Relaxed structures from a DFT study of interstitial H in amorphous Ga-Zn oxide (Ga:Zn = 1:1)

They can include metastable forms and reference structures, such as a clean host or a free molecule. Learned potentials proposed many of the starting structures, and made any amorphous part.

A periodic cell (Ga36HO90Zn36, charge -1), relaxed in r2SCAN:
163
Lattice="12.6629 0 0 0 12.6629 0 0 0 12.6629" pbc="T T T"
Zn 4.079 6.535 0.017
O 12.084 12.025 0.047
Ga 1.298 5.137 0.097
O 0.891 6.921 0.186
Ga 0.669 10.638 0.273
O 9.306 0.844 0.411
O 6.563 1.511 0.41
Zn 7.693 12.437 0.382
Zn 2.206 0.596 0.496
O 2.328 11.324 0.511
O 3.568 1.952 0.628
Ga 4.014 10.654 0.815
Ga 10.905 0.368 1.132
Ga 12.299 7.898 1.083
O 11.904 1.939 1.216
O 7.992 3.719 1.275
O 0.426 4.155 1.443
O 8.859 6.345 1.396
Ga 6.98 6.349 1.498
Ga 7.786 9.47 1.549
H 4.904 11.767 1.47
Ga 9.548 4.566 1.602
O 0.405 9.483 1.674
O 7.338 11.205 1.794
O 4.194 6.49 2.027
O 6.573 8.14 2.037
O 3.716 9.287 2.017
Zn 6.849 2.53 2.213
O 1.381 0.668 2.265
Ga 3.798 2.281 2.43
O 5.15 3.474 2.435
O 11.599 6.908 2.41
Ga 0.622 2.412 2.477
O 9.383 9.143 2.504
Ga 4.857 8.074 2.742
O 10.492 12.188 2.709
Zn 1.924 9.348 2.891
O 10.572 4.215 3.031
Zn 12.293 5.194 2.99
Zn 6.032 12.188 3.032
O 2.324 3.102 3.109
Ga 4.664 5.089 3.143
O 6.487 5.623 3.139
Zn 9.836 7.281 3.056
O 4.274 0.651 3.197
Ga 2.558 0.007 3.51
O 7.29 1.106 3.512
Ga 10.156 10.506 3.47
Zn 9.084 0.369 3.843
O 2.527 10.878 3.973
O 12.57 2.526 4.22
O 1.417 8.131 4.327
O 8.946 6.338 4.417
O 5.959 10.945 4.503
Ga 7.574 5.207 4.593
O 4.797 8.244 4.58
O 11.539 10.036 4.58
Zn 10.189 3.241 4.679
O 8.109 3.466 4.727
O 3.752 5.277 4.708
O 8.905 11.226 4.652
O 0.646 5.282 4.777
Zn 1.603 3.487 4.888
Zn 4.249 10.227 4.871
Zn 2.327 6.557 5.04
Ga 12.502 8.553 5.12
O 2.167 0.632 5.198
Ga 6.974 2.062 5.163
Zn 12.367 1.022 5.314
O 10.234 1.285 5.295
O 5.27 2.579 5.373
O 11.2 7.28 5.351
Ga 7.454 10.496 5.503
O 7.687 8.639 5.692
Ga 6.089 7.668 5.81
Zn 1.759 11.411 5.795
Zn 3.821 1.385 5.891
Zn 9.251 7.454 5.947
Ga 11.961 5.701 5.978
O 6.56 5.878 6.009
Zn 4.454 4.209 6.187
O 10.78 4.317 6.232
O 7.608 0.86 6.44
O 2.676 3.114 6.444
O 0.058 12.13 6.363
Zn 11.353 10.709 6.463
O 3.233 10.402 6.561
Ga 9.423 0.599 6.835
O 12.601 9.168 6.942
O 2.445 7.045 6.96
O 4.602 0.114 7.108
O 7.104 10.943 7.249
O 5.348 8.154 7.428
Zn 3.359 8.648 7.428
O 9.96 11.577 7.362
Ga 9.844 4.774 7.74
O 9.3 6.581 7.728
Ga 6.346 12.606 7.687
O 8.315 3.821 7.849
O 12.149 6.16 7.757
Zn 6.857 5.054 7.861
O 5.126 4.213 7.957
Zn 0.593 0.082 8.135
O 0.286 2.049 8.072
Ga 1.858 2.986 8.066
Ga 3.741 11.34 8.147
Ga 12.437 7.913 8.272
Zn 6.531 9.519 8.508
O 9.746 1.286 8.578
Ga 2.276 6.262 8.584
O 1.542 4.608 8.811
O 2.397 12.434 8.808
O 6.54 1.269 9.013
Zn 5.172 2.613 8.977
Zn 5.264 6.871 8.968
Zn 8.136 2.335 9.088
O 3.185 9.674 9.098
O 5.407 11.287 9.074
Zn 11.354 2.272 9.172
Zn 10.25 11.898 9.234
Ga 9.38 7.544 9.287
O 3.139 2.529 9.389
O 10.729 4.284 9.38
O 11.057 8.418 9.422
Zn 12.542 5.146 9.622
O 6.874 6.001 9.646
O 0.987 7.263 9.558
O 8.135 8.823 9.555
O 12.126 12.248 9.578
O 3.698 6.104 9.686
O 5.641 8.503 10.08
Ga 2.829 0.88 10.178
Zn 3.45 4.329 10.507
Ga 4.059 9.184 10.63
O 8.22 3.469 10.849
O 9.383 6.454 10.835
O 10.122 10.795 10.795
Ga 5.599 11.833 10.803
Ga 9.655 4.638 10.889
O 5.205 3.377 10.981
Ga 11.364 9.482 10.964
Zn 8.324 10.17 10.994
O 4.45 0.603 11.054
O 11.454 1.958 11.119
Zn 6.575 4.722 11.069
Zn 6.968 7.586 11.107
Ga 12.41 0.379 11.164
Zn 1.489 7.986 11.296
O 0.492 9.725 11.334
O 7.331 11.783 11.264
O 1.488 0.942 11.402
O 0.241 4.393 11.417
O 4.689 10.521 11.767
O 3.301 8.125 11.892
Ga 5.031 1.996 12.196
O 3.032 4.948 12.3
O 8.017 8.817 12.45
Zn 8.366 2.407 12.491
Ga 11.911 3.203 12.476
O 6.218 6.184 12.474
O 11.047 8.441 12.486
O 10.363 4.27 12.58
Zn 9.457 7.445 12.551

A periodic cell (Ga36HO90Zn36, charge -1), relaxed in HSE06:
163
Lattice="12.6629 0 0 0 12.6629 0 0 0 12.6629" pbc="T T T"
Zn 4.068 6.538 0.028
O 12.084 12.023 0.047
Ga 1.292 5.132 0.102
O 0.884 6.913 0.187
Ga 0.662 10.634 0.274
O 9.313 0.825 0.394
O 6.565 1.514 0.403
Zn 7.686 12.438 0.377
Zn 2.227 0.586 0.485
O 2.319 11.313 0.515
O 3.58 1.954 0.61
Ga 4.002 10.64 0.812
Ga 10.904 0.364 1.129
Ga 12.299 7.893 1.082
O 11.906 1.931 1.217
O 8.015 3.694 1.285
O 0.427 4.145 1.442
O 8.854 6.336 1.396
H 4.896 11.76 1.45
Ga 6.978 6.361 1.499
Ga 9.55 4.565 1.604
Ga 7.787 9.472 1.554
O 0.406 9.474 1.667
O 7.327 11.202 1.788
O 4.208 6.494 2.032
O 6.575 8.145 2.041
O 3.714 9.274 2.012
Zn 6.837 2.533 2.206
O 1.404 0.673 2.253
Ga 3.796 2.284 2.409
O 5.142 3.478 2.437
O 11.597 6.899 2.4
Ga 0.629 2.4 2.474
O 9.38 9.151 2.508
Ga 4.862 8.078 2.744
O 10.49 12.186 2.706
Zn 1.919 9.347 2.897
O 10.563 4.217 3.037
Zn 12.289 5.186 2.99
Zn 9.838 7.282 3.049
Zn 6.047 12.192 3.047
O 2.327 3.099 3.095
Ga 4.665 5.091 3.144
O 6.489 5.617 3.129
O 4.282 0.651 3.155
Ga 2.578 0.008 3.494
O 7.3 1.12 3.517
Ga 10.155 10.509 3.472
Zn 9.086 0.365 3.851
O 2.54 10.882 3.959
O 12.59 2.509 4.211
O 1.404 8.133 4.333
O 8.935 6.356 4.414
O 5.966 10.962 4.524
Ga 7.567 5.226 4.59
O 4.818 8.258 4.576
O 11.533 10.032 4.58
O 8.903 11.224 4.649
Zn 10.151 3.269 4.695
O 8.092 3.485 4.742
O 3.756 5.284 4.705
O 0.641 5.275 4.783
Zn 1.605 3.47 4.878
Zn 4.256 10.232 4.872
Zn 2.31 6.549 5.05
Ga 12.492 8.552 5.127
O 2.2 0.629 5.176
Ga 6.976 2.066 5.165
Zn 12.322 1.019 5.306
O 10.225 1.296 5.303
O 11.199 7.277 5.349
O 5.273 2.571 5.367
Ga 7.458 10.506 5.517
O 7.686 8.653 5.712
Ga 6.093 7.683 5.818
Zn 1.779 11.431 5.777
Zn 3.831 1.38 5.899
Ga 11.959 5.703 5.977
O 6.57 5.9 6.007
Zn 9.245 7.45 5.954
Zn 4.446 4.193 6.179
O 10.776 4.328 6.239
O 7.613 0.87 6.441
O 2.669 3.106 6.446
O 0.076 12.14 6.356
Zn 11.371 10.721 6.461
O 3.238 10.413 6.561
Ga 9.42 0.604 6.842
O 12.582 9.156 6.948
O 2.441 7.053 6.965
O 4.609 0.116 7.121
O 7.117 10.958 7.261
O 5.344 8.159 7.431
Zn 3.357 8.657 7.424
O 9.974 11.59 7.357
O 9.309 6.586 7.738
Ga 6.349 12.613 7.691
Ga 9.858 4.786 7.753
O 12.141 6.161 7.751
O 8.333 3.834 7.865
O 5.14 4.206 7.94
Zn 6.865 5.048 7.854
Zn 0.596 0.087 8.139
O 0.292 2.049 8.086
Ga 1.856 2.989 8.067
Ga 3.743 11.342 8.147
Ga 12.419 7.905 8.275
Zn 6.529 9.521 8.508
O 9.75 1.289 8.577
Ga 2.259 6.26 8.576
O 1.523 4.61 8.788
O 2.405 12.441 8.803
O 6.546 1.28 9.002
Zn 5.17 2.619 8.979
Zn 5.255 6.874 8.976
Zn 8.145 2.34 9.089
O 3.183 9.678 9.095
O 5.403 11.283 9.074
Zn 11.358 2.267 9.183
Zn 10.261 11.901 9.231
Ga 9.371 7.54 9.298
O 3.132 2.536 9.392
O 10.734 4.29 9.391
O 11.049 8.404 9.434
Zn 12.547 5.149 9.634
O 6.862 6.001 9.64
O 0.972 7.253 9.554
O 8.127 8.814 9.566
O 12.128 12.263 9.583
O 3.684 6.092 9.663
O 5.632 8.503 10.085
Ga 2.834 0.884 10.171
Zn 3.458 4.335 10.517
Ga 4.05 9.184 10.623
O 9.371 6.446 10.839
O 10.123 10.778 10.78
Ga 5.586 11.819 10.803
O 8.23 3.471 10.858
Ga 9.662 4.635 10.896
O 4.457 0.605 11.039
O 5.209 3.381 10.982
Ga 11.357 9.47 10.969
Zn 8.326 10.165 11.002
O 11.472 1.957 11.129
Zn 6.586 4.724 11.069
Zn 6.96 7.587 11.105
Ga 12.42 0.379 11.171
Zn 1.477 7.979 11.296
O 0.479 9.717 11.342
O 7.31 11.762 11.273
O 1.499 0.925 11.397
O 0.24 4.39 11.429
O 4.66 10.522 11.759
O 3.294 8.116 11.871
Ga 5.04 1.991 12.182
O 3.023 4.954 12.304
Zn 8.377 2.4 12.498
Ga 11.913 3.2 12.486
O 6.224 6.185 12.478
O 11.047 8.428 12.487
O 8.018 8.814 12.46
O 10.368 4.268 12.585
Zn 9.453 7.441 12.552

A periodic cell (Ga36HO90Zn36, charge -1), relaxed in r2SCAN:
163
Lattice="12.6629 0 0 0 12.6629 0 0 0 12.6629" pbc="T T T"
Zn 4.145 6.527 0.012
Ga 1.312 5.178 0.091
O 12.025 12.052 0.064
O 0.988 6.988 0.184
Ga 0.568 10.668 0.3
O 9.263 0.843 0.438
O 6.541 1.54 0.396
Ga 3.62 9.935 0.42
Zn 7.64 12.455 0.391
Zn 2.331 0.481 0.482
O 2.308 11.198 0.486
O 3.533 1.987 0.564
Ga 12.312 7.883 1.063
Ga 10.866 0.398 1.164
O 11.872 1.958 1.249
O 8.011 3.736 1.284
O 0.45 4.148 1.416
O 8.849 6.379 1.445
Ga 6.982 6.378 1.521
Ga 9.554 4.612 1.623
Ga 7.739 9.501 1.581
O 0.394 9.471 1.679
O 7.102 11.205 1.741
O 4.205 6.496 2.026
O 6.545 8.154 2.062
O 3.76 9.354 2.116
O 1.396 0.583 2.207
Zn 6.862 2.554 2.209
O 11.563 6.832 2.306
Ga 3.808 2.243 2.368
O 5.142 3.458 2.416
Ga 0.638 2.326 2.463
O 9.354 9.17 2.509
O 10.47 12.205 2.738
Ga 4.852 8.058 2.801
O 4.279 0.502 2.91
Zn 1.888 9.355 2.929
Zn 12.315 5.174 3.004
O 2.33 3 3.101
O 10.555 4.262 3.073
Ga 4.687 5.075 3.14
Zn 6.059 12.232 3.11
O 6.503 5.629 3.158
Zn 9.899 7.29 3.162
O 7.296 1.159 3.537
Ga 10.164 10.503 3.494
Ga 2.579 12.624 3.477
Zn 9.07 0.378 3.889
O 2.48 10.856 3.999
O 12.582 2.422 4.197
O 1.452 8.08 4.299
O 11.603 10.031 4.519
O 8.923 6.514 4.575
O 4.709 8.253 4.616
O 5.912 11.031 4.587
O 8.871 11.225 4.641
Zn 10.13 3.296 4.705
O 3.755 5.248 4.684
Ga 7.59 5.33 4.659
O 8.081 3.561 4.759
O 0.681 5.184 4.769
Zn 1.585 3.369 4.889
Zn 4.216 10.245 4.872
Zn 2.32 6.503 5.026
Ga 12.548 8.545 5.113
O 2.249 0.599 5.165
Ga 6.97 2.136 5.179
O 11.331 7.195 5.201
Zn 12.216 0.933 5.266
O 10.176 1.349 5.304
O 5.237 2.572 5.348
Ga 7.424 10.514 5.536
O 7.529 8.681 5.674
Ga 6.008 7.685 5.848
Zn 1.679 11.405 5.79
Zn 3.807 1.397 5.957
Ga 11.994 5.666 5.966
O 6.458 5.886 6.032
Zn 9.352 7.755 6.048
Zn 4.447 4.219 6.184
O 10.796 4.301 6.266
O 12.632 12.085 6.342
O 7.591 0.938 6.466
O 2.663 3.102 6.465
Zn 11.153 10.524 6.472
O 3.208 10.443 6.566
H 10.01 9.127 6.694
Ga 9.409 0.711 6.892
O 0.071 9.156 6.914
O 2.507 6.999 6.951
O 4.607 0.165 7.19
O 7.127 10.996 7.295
Zn 3.297 8.673 7.384
O 9.976 11.717 7.379
O 5.295 8.189 7.475
Ga 9.814 4.78 7.741
O 12.221 6.157 7.741
O 9.292 6.565 7.744
Ga 6.366 12.649 7.693
O 8.282 3.818 7.845
Zn 6.833 5.058 7.86
O 5.08 4.227 7.975
Zn 0.512 0.087 8.095
O 0.278 2.077 8.129
Ga 1.849 3.001 8.09
Ga 3.712 11.371 8.138
Ga 12.467 7.924 8.235
Zn 6.566 9.521 8.492
O 9.73 1.381 8.631
Ga 2.303 6.291 8.6
O 2.343 12.444 8.777
O 1.615 4.621 8.895
Zn 5.152 2.611 8.977
Zn 5.261 6.871 8.967
O 6.53 1.265 9.069
Zn 8.11 2.378 9.142
O 3.107 9.673 9.088
O 5.346 11.219 9.113
Zn 11.349 2.319 9.223
Zn 10.241 11.914 9.244
Ga 9.409 7.563 9.263
O 3.13 2.519 9.399
O 10.716 4.337 9.4
O 11.098 8.394 9.42
Zn 12.55 5.165 9.602
O 6.856 5.991 9.643
O 1.019 7.308 9.551
O 8.147 8.826 9.568
O 12.102 12.305 9.601
O 3.685 6.212 9.78
O 5.681 8.477 10.106
Ga 2.796 0.868 10.159
Zn 3.423 4.358 10.478
Ga 4.15 9.283 10.498
O 10.119 10.784 10.785
Ga 5.619 11.895 10.787
O 8.224 3.513 10.88
Ga 9.657 4.699 10.916
O 9.324 6.511 10.87
Ga 11.363 9.477 10.941
O 4.431 0.617 11.037
O 5.188 3.411 10.964
Zn 8.319 10.178 11.013
Zn 6.571 4.734 11.08
Zn 7.06 7.562 11.077
Ga 12.406 0.415 11.19
O 11.485 2.011 11.17
Zn 1.497 8.052 11.262
O 0.48 9.762 11.343
O 7.345 11.811 11.252
O 1.507 0.868 11.436
O 0.231 4.464 11.423
O 4.729 10.564 11.78
O 3.343 8.365 11.991
Ga 5.017 2.025 12.164
O 3.047 5.011 12.28
Zn 8.374 2.428 12.503
Ga 11.931 3.263 12.524
O 6.214 6.209 12.489
O 11.069 8.436 12.466
O 8.009 8.851 12.484
O 10.372 4.321 12.605
Zn 9.457 7.492 12.617

A periodic cell (Ga36HO90Zn36, charge -1), relaxed in HSE06:
163
Lattice="12.6629 0 0 0 12.6629 0 0 0 12.6629" pbc="T T T"
Zn 4.142 6.525 0.025
Ga 1.306 5.179 0.092
O 12.03 12.051 0.066
O 0.98 6.985 0.18
Ga 0.563 10.662 0.299
O 9.275 0.829 0.419
O 6.545 1.543 0.389
Ga 3.605 9.924 0.415
Zn 7.641 12.457 0.383
Zn 2.344 0.472 0.475
O 2.301 11.186 0.483
O 3.55 1.978 0.553
Ga 12.311 7.88 1.06
Ga 10.868 0.396 1.162
O 11.88 1.95 1.25
O 8.034 3.713 1.294
O 0.45 4.144 1.411
O 8.844 6.369 1.442
Ga 6.981 6.39 1.522
Ga 9.557 4.611 1.624
Ga 7.742 9.503 1.582
O 0.396 9.464 1.672
O 7.109 11.205 1.737
O 4.217 6.5 2.033
O 6.547 8.16 2.064
O 3.754 9.338 2.104
O 1.415 0.583 2.199
Zn 6.85 2.558 2.203
O 11.563 6.831 2.299
Ga 3.806 2.243 2.354
O 5.134 3.46 2.424
Ga 0.643 2.311 2.464
O 9.351 9.179 2.511
O 10.464 12.204 2.733
Ga 4.856 8.063 2.8
O 4.284 0.505 2.89
Zn 1.883 9.352 2.935
Zn 12.311 5.17 2.999
O 2.33 2.995 3.085
O 10.55 4.262 3.076
Ga 4.689 5.078 3.143
O 6.505 5.624 3.148
Zn 6.067 12.234 3.11
Zn 9.901 7.294 3.155
O 7.302 1.169 3.539
Ga 10.159 10.507 3.495
Ga 2.595 12.621 3.465
Zn 9.072 0.376 3.897
O 2.494 10.858 3.988
O 12.602 2.405 4.192
O 1.438 8.082 4.306
O 11.592 10.027 4.518
O 8.912 6.531 4.566
O 4.729 8.265 4.61
O 5.916 11.047 4.597
O 8.867 11.224 4.641
Zn 10.104 3.318 4.718
O 3.757 5.253 4.68
Ga 7.585 5.346 4.654
O 8.068 3.578 4.769
O 0.674 5.181 4.773
Zn 1.589 3.366 4.877
Zn 4.223 10.249 4.877
Zn 2.306 6.5 5.036
O 2.278 0.593 5.147
Ga 12.536 8.543 5.119
Ga 6.974 2.14 5.176
O 11.329 7.19 5.194
Zn 12.197 0.935 5.271
O 10.171 1.357 5.309
O 5.243 2.563 5.348
Ga 7.423 10.526 5.545
O 7.522 8.698 5.696
Zn 1.697 11.42 5.777
Ga 6.009 7.696 5.855
Zn 3.817 1.389 5.96
Ga 11.99 5.669 5.964
O 6.467 5.904 6.029
Zn 9.344 7.752 6.055
Zn 4.439 4.202 6.176
O 10.792 4.311 6.272
O 12.652 12.092 6.342
O 7.598 0.948 6.464
O 2.656 3.092 6.464
Zn 11.16 10.527 6.472
O 3.215 10.45 6.569
H 10.014 9.12 6.72
Ga 9.411 0.714 6.895
O 0.059 9.145 6.917
O 2.501 7.006 6.956
O 4.612 0.168 7.207
O 7.125 11.015 7.301
Zn 3.294 8.68 7.389
O 9.989 11.727 7.377
O 5.29 8.191 7.478
Ga 6.372 0.002 7.687
O 12.215 6.16 7.732
Ga 9.824 4.787 7.753
O 9.297 6.564 7.756
O 8.296 3.829 7.857
Zn 6.838 5.053 7.853
O 5.093 4.217 7.96
Zn 0.518 0.086 8.104
O 0.284 2.073 8.133
Ga 1.847 2.999 8.088
Ga 3.715 11.37 8.141
Ga 12.449 7.919 8.235
Zn 6.561 9.522 8.489
O 9.735 1.383 8.628
Ga 2.282 6.286 8.591
O 2.353 12.447 8.779
O 1.595 4.62 8.872
Zn 5.148 2.614 8.98
Zn 5.246 6.876 8.977
O 6.538 1.275 9.055
Zn 8.121 2.382 9.141
O 3.099 9.675 9.091
O 5.334 11.2 9.122
Zn 11.357 2.311 9.232
Zn 10.252 11.92 9.244
Ga 9.4 7.561 9.271
O 3.123 2.525 9.402
O 10.719 4.34 9.408
O 11.09 8.381 9.43
O 1.003 7.3 9.546
Zn 12.551 5.17 9.61
O 6.84 5.99 9.639
O 8.135 8.818 9.574
O 12.103 12.322 9.611
O 3.666 6.199 9.758
O 5.667 8.476 10.114
Ga 2.802 0.873 10.155
Zn 3.428 4.362 10.484
Ga 4.146 9.295 10.495
O 10.119 10.769 10.77
Ga 5.611 11.882 10.787
O 8.234 3.514 10.887
Ga 9.663 4.696 10.921
O 9.314 6.502 10.871
Ga 11.357 9.465 10.944
O 4.442 0.62 11.022
O 5.19 3.413 10.966
Zn 8.322 10.172 11.018
Zn 6.579 4.734 11.078
Zn 7.049 7.561 11.073
Ga 12.418 0.418 11.2
O 11.507 2.015 11.179
Zn 1.489 8.049 11.257
O 0.466 9.755 11.349
O 7.329 11.794 11.256
O 1.52 0.855 11.432
O 0.227 4.467 11.431
O 4.71 10.567 11.782
O 3.337 8.368 11.98
Ga 5.027 2.019 12.153
O 3.038 5.019 12.281
Zn 8.385 2.424 12.509
Ga 11.936 3.265 12.533
O 6.217 6.208 12.495
O 11.067 8.427 12.468
O 8.01 8.848 12.491
O 10.375 4.317 12.608
Zn 9.453 7.487 12.615
